Relaxed point defects in NiGe (Pnma)

Each is one defect in a periodic cell, named by the atoms that it adds and removes. Nearby atoms may have rearranged, and its site needn't be the most stable one. Unless it was free, the lattice is the bulk crystal's, which may come from another functional.

As in place of one Ni atom (AsGe32Ni31), relaxed in r2SCAN:
64
Lattice="5.3174 -6.8862 5.8068 -5.3174 -6.8862 5.8068 -5.3174 -6.8862 -5.8068" pbc="T T T"
Ge -4.298 -7.928 -3.262
Ge -6.329 -9.497 -2.382
Ni -7.975 -11.154 -1.812
Ni -2.587 -11.199 -1.815
Ni -2.604 -7.719 -1.751
Ni -2.604 -4.327 -1.751
Ni -5.282 -11.221 -1.105
Ni -5.282 -7.792 -1.055
Ge -9.035 -12.91 -0.653
Ge -3.619 -12.909 -0.49
Ge -3.66 -9.488 -0.499
Ge -3.672 -6.023 -0.481
Ge -1.657 -11.052 0.411
Ge -6.992 -11.219 0.472
Ge -1.639 -7.72 0.506
Ge -1.639 -4.327 0.506
Ni -5.324 -12.909 1.092
Ni -5.351 -9.525 1.082
Ni -0.032 -9.401 1.137
Ni -0.023 -6.023 1.123
Ni -0.032 -2.645 1.137
As 0.03 -12.909 1.356
Ni -8.014 -12.909 1.765
Ni -2.581 -12.909 1.755
Ni -2.675 -9.448 1.798
Ni -2.7 -6.023 1.8
Ge -4.314 -7.778 2.344
Ge -4.269 -14.605 2.383
Ge -4.269 -11.214 2.383
Ge 1.022 -7.714 2.427
Ge 1.022 -4.332 2.427
Ge 1.02 -11.004 2.545
Ge -6.321 -16.282 3.341
Ge -6.321 -9.537 3.341
Ge -6.312 -12.909 3.359
Ge -1.011 -9.436 3.425
Ge -1.028 -6.023 3.407
Ge -1.128 -12.909 3.704
Ni -2.637 -14.679 4.034
Ni -2.636 -11.14 4.034
Ni -2.658 -7.779 3.995
Ni 2.73 -7.733 3.992
Ni -5.284 -17.978 4.572
Ni -5.285 -7.841 4.572
Ni -5.285 -14.602 4.68
Ni -5.285 -11.217 4.68
Ni 0.036 -7.712 4.702
Ni 0.036 -11.141 4.752
Ge -3.7 -16.35 5.32
Ge -3.665 -12.909 5.314
Ge -3.7 -9.469 5.32
Ge 1.658 -9.444 5.308
Ge 3.661 -7.881 6.217
Ge -1.651 -14.648 6.334
Ge -1.651 -11.171 6.334
Ge -1.674 -7.713 6.278
Ni -0.03 -12.909 6.918
Ni -0.033 -9.408 6.889
Ni -2.69 -16.364 7.57
Ni -2.667 -12.91 7.602
Ni -2.69 -9.454 7.57
Ni 2.642 -9.485 7.604
Ge 1.003 -11.155 8.15
Ge -0.965 -12.909 9.198

As in place of one Ge atom (AsGe31Ni32), relaxed in r2SCAN:
64
Lattice="5.3174 -6.8862 5.8068 -5.3174 -6.8862 5.8068 -5.3174 -6.8862 -5.8068" pbc="T T T"
Ge -4.301 -7.741 -3.409
Ge -6.325 -9.464 -2.405
Ni -7.948 -11.187 -1.791
Ni -2.632 -11.196 -1.791
Ni -2.642 -7.726 -1.773
Ni -2.642 -4.325 -1.773
Ni -5.293 -11.194 -1.122
Ni -5.283 -7.741 -1.116
Ge -8.988 -12.912 -0.502
Ge -3.673 -12.912 -0.501
Ge -3.671 -9.479 -0.498
As -3.683 -6.025 -0.477
Ge -6.963 -11.191 0.493
Ge -1.653 -11.19 0.496
Ge -1.623 -7.764 0.515
Ge -1.623 -4.287 0.515
Ni -5.343 -12.912 1.111
Ni -0.03 -12.912 1.109
Ni -5.347 -9.471 1.118
Ni -0.019 -9.483 1.116
Ni -0.03 -6.025 1.113
Ni -0.019 -2.568 1.116
Ni -7.999 -12.912 1.782
Ni -2.691 -12.912 1.785
Ni -2.687 -9.465 1.79
Ni -2.691 -6.025 1.77
Ge -4.305 -14.634 2.405
Ge -4.305 -11.189 2.405
Ge 1.016 -11.196 2.398
Ge -4.315 -7.756 2.421
Ge 1.014 -7.749 2.402
Ge 1.014 -4.302 2.402
Ge -6.343 -16.344 3.41
Ge -6.317 -12.912 3.386
Ge -1.017 -12.912 3.389
Ge -6.343 -9.479 3.41
Ge -1.007 -9.473 3.402
Ge -1.017 -6.025 3.392
Ni -2.631 -14.63 4.019
Ni -2.631 -11.193 4.019
Ni -2.63 -7.75 4.016
Ni 2.685 -7.741 4.016
Ni -5.293 -18.07 4.693
Ni -5.294 -14.627 4.691
Ni -5.294 -11.196 4.691
Ni 0.035 -11.196 4.691
Ni -5.293 -7.753 4.693
Ni 0.025 -7.743 4.685
Ge -3.669 -16.353 5.305
Ge -3.666 -12.912 5.314
Ge -3.669 -9.47 5.305
Ge 1.646 -9.458 5.309
Ge -1.649 -14.637 6.304
Ge -1.649 -11.186 6.304
Ge -1.645 -7.746 6.3
Ge 3.665 -7.747 6.303
Ni -0.022 -12.912 6.926
Ni -0.029 -9.466 6.925
Ni -2.684 -16.359 7.593
Ni -2.681 -12.912 7.594
Ni -2.684 -9.465 7.593
Ni 2.63 -9.472 7.596
Ge 1.002 -11.181 8.227
Ge -1.011 -12.912 9.213
